Relaxed crystal structures

NaSc(SeO3)2 (Pnma), relaxed in r2SCAN:
{"group": "Pnma", "cell": {"a": 12.787, "b": 5.495, "c": 8.154}, "sites": [["Na", "4c", 0.1069, 0.25, 0.0128], ["Sc", "4c", 0.4007, 0.25, 0.2005], ["Se", "4c", 0.2082, 0.25, 0.4951], ["Se", "4c", 0.4291, 0.25, 0.7826], ["O", "4c", 0.3361, 0.25, 0.4381], ["O", "4c", 0.4758, 0.25, 0.9765], ["O", "8d", 0.0038, 0.5131, 0.1976], ["O", "8d", 0.2104, 0.0079, 0.6248]]}

NaGa(SeO3)2 (Pnma), relaxed in r2SCAN:
{"group": "Pnma", "cell": {"a": 12.471, "b": 5.321, "c": 7.828}, "sites": [["Na", "4c", 0.1121, 0.25, 0.0131], ["Ga", "4c", 0.3985, 0.25, 0.2005], ["Se", "4c", 0.2065, 0.25, 0.4892], ["Se", "4c", 0.4332, 0.25, 0.7899], ["O", "4c", 0.339, 0.25, 0.4339], ["O", "4c", 0.4813, 0.25, 0.992], ["O", "8d", -0.002, 0.5062, 0.1999], ["O", "8d", 0.2116, -0.0002, 0.6259]]}

Al(CN2)F (Pmmm), relaxed in r2SCAN:
{"group": "Pmmm", "cell": {"a": 3.638, "b": 3.006, "c": 5.034}, "sites": [["Al", "1a", 0, 0, 0], ["F", "1b", 0.5, 0, 0], ["C", "1g", 0, 0.5, 0.5], ["N", "2r", 0, 0.5, 0.2585]]}

NaMgAl(CN2)F4 (Pnma), relaxed in r2SCAN:
{"group": "Pnma", "cell": {"a": 7.643, "b": 5.197, "c": 11.616}, "sites": [["Na", "4c", -0.004, 0.75, 0.0915], ["Mg", "4c", 0.2315, 0.25, 0.3814], ["Al", "4c", 0.2524, 0.25, 0.1182], ["C", "4c", 0.2511, 0.75, 0.2381], ["F", "4c", 0.0075, 0.25, 0.1159], ["F", "4c", 0.4815, 0.25, 0.1012], ["N", "8d", 0.2495, 0.5155, 0.2394], ["F", "8d", 0.2263, 0.009, 0.0036]]}

KLuMg(CN2)F4 (Pnma), relaxed in r2SCAN:
{"group": "Pnma", "cell": {"a": 8.368, "b": 5.52, "c": 12.658}, "sites": [["K", "4c", -0.0006, 0.75, 0.1006], ["Mg", "4c", 0.2489, 0.25, 0.3835], ["Lu", "4c", 0.2703, 0.25, 0.1223], ["C", "4c", 0.2508, 0.75, 0.2554], ["F", "4c", 0.0008, 0.25, 0.1154], ["F", "4c", 0.5171, 0.25, 0.107], ["N", "8d", 0.2522, 0.5282, 0.2555], ["F", "8d", 0.2296, -0.0067, -0.0017]]}

Lu2SiO4(CN2) (Pnma), relaxed in r2SCAN:
{"group": "Pnma", "cell": {"a": 9.772, "b": 6.997, "c": 8.153}, "sites": [["Lu", "8d", 0.2837, 0.0002, 0.3616], ["Si", "4c", 0.0918, 0.25, 0.186], ["O", "4c", 0.1459, 0.25, 0.3769], ["O", "4c", 0.9269, 0.25, 0.1676], ["O", "8d", 0.1641, 0.0567, 0.1134], ["N", "4c", 0.1291, 0.75, 0.3832], ["C", "4c", 0.0198, 0.75, 0.312], ["N", "4c", 0.9097, 0.75, 0.2397]]}

NaLuMg(CN2)F4 (Pnma), relaxed in r2SCAN:
{"group": "Pnma", "cell": {"a": 8.163, "b": 5.479, "c": 12.521}, "sites": [["Na", "4c", -0.0066, 0.75, 0.0798], ["Mg", "4c", 0.2538, 0.25, 0.3862], ["Lu", "4c", 0.2697, 0.25, 0.126], ["C", "4c", 0.253, 0.75, 0.2595], ["F", "4c", 0.0007, 0.25, 0.1204], ["F", "4c", 0.5192, 0.25, 0.0925], ["N", "8d", 0.2543, 0.5268, 0.2598], ["F", "8d", 0.2076, -0.0072, 0.002]]}

NaMgSc(CN2)F4 (Pnma), relaxed in r2SCAN:
{"group": "Pnma", "cell": {"a": 7.974, "b": 5.399, "c": 12.204}, "sites": [["Na", "4c", -0.003, 0.75, 0.0841], ["Mg", "4c", 0.2463, 0.25, 0.3834], ["Sc", "4c", 0.2625, 0.25, 0.1226], ["C", "4c", 0.2514, 0.75, 0.2519], ["F", "4c", 0.0013, 0.25, 0.1181], ["F", "4c", 0.5054, 0.25, 0.0978], ["N", "8d", 0.2521, 0.5237, 0.2523], ["F", "8d", 0.2157, -0.0026, 0.0016]]}

Sr3(CN2)F4 (Cmmm), relaxed in r2SCAN:
{"group": "Cmmm", "cell": {"a": 5.878, "b": 6.028, "c": 9.216}, "sites": [["Sr", "2a", 0, 0, 0], ["Sr", "4l", 0, 0.5, 0.3009], ["F", "8m", 0.25, 0.25, 0.1533], ["C", "2d", 0, 0, 0.5], ["N", "4h", 0.2086, 0, 0.5]]}

NaIn(SeO3)2 (Pnma), relaxed in r2SCAN:
{"group": "Pnma", "cell": {"a": 12.832, "b": 5.496, "c": 8.248}, "sites": [["Na", "4c", 0.1069, 0.25, 0.0147], ["In", "4c", 0.4015, 0.25, 0.1923], ["Se", "4c", 0.2116, 0.25, 0.4896], ["Se", "4c", 0.4309, 0.25, 0.7841], ["O", "4c", 0.3394, 0.25, 0.4347], ["O", "4c", 0.4869, 0.25, 0.9705], ["O", "8d", 0.0056, 0.5131, 0.1942], ["O", "8d", 0.2168, 0.0072, 0.6181]]}

KCaLu(CN2)F4 (Pnma), relaxed in r2SCAN:
{"group": "Pnma", "cell": {"a": 8.792, "b": 5.699, "c": 13.435}, "sites": [["K", "4c", -0.0073, 0.75, 0.1003], ["Ca", "4c", 0.2341, 0.25, 0.3854], ["Lu", "4c", 0.2515, 0.25, 0.1249], ["C", "4c", 0.2461, 0.75, 0.2451], ["F", "4c", 0.0011, 0.25, 0.1189], ["F", "4c", 0.4858, 0.25, 0.1009], ["N", "8d", 0.2457, 0.5349, 0.2454], ["F", "8d", 0.2142, 0.0034, 0.0069]]}

RbCaLu(CN2)F4 (Pnma), relaxed in r2SCAN:
{"group": "Pnma", "cell": {"a": 8.911, "b": 5.719, "c": 13.547}, "sites": [["Rb", "4c", -0.0081, 0.75, 0.1031], ["Ca", "4c", 0.2336, 0.25, 0.3847], ["Lu", "4c", 0.2551, 0.25, 0.1249], ["C", "4c", 0.2475, 0.75, 0.2445], ["F", "4c", 0.0052, 0.25, 0.1156], ["F", "4c", 0.4879, 0.25, 0.1091], ["N", "8d", 0.2472, 0.5355, 0.2448], ["F", "8d", 0.2272, 0.0033, 0.0072]]}

CsCaLu(CN2)F4 (Pnma), relaxed in r2SCAN:
{"group": "Pnma", "cell": {"a": 10.586, "b": 5.616, "c": 13.096}, "sites": [["Cs", "4c", -0.0148, 0.75, 0.1134], ["Ca", "4c", 0.1728, 0.25, 0.3805], ["Lu", "4c", 0.2645, 0.25, 0.1191], ["C", "4c", 0.2416, 0.75, 0.2464], ["F", "4c", 0.0646, 0.25, 0.1073], ["F", "4c", 0.4671, 0.25, 0.1181], ["N", "8d", 0.2418, 0.5317, 0.247], ["F", "8d", 0.2574, -0.0017, -0.0027]]}
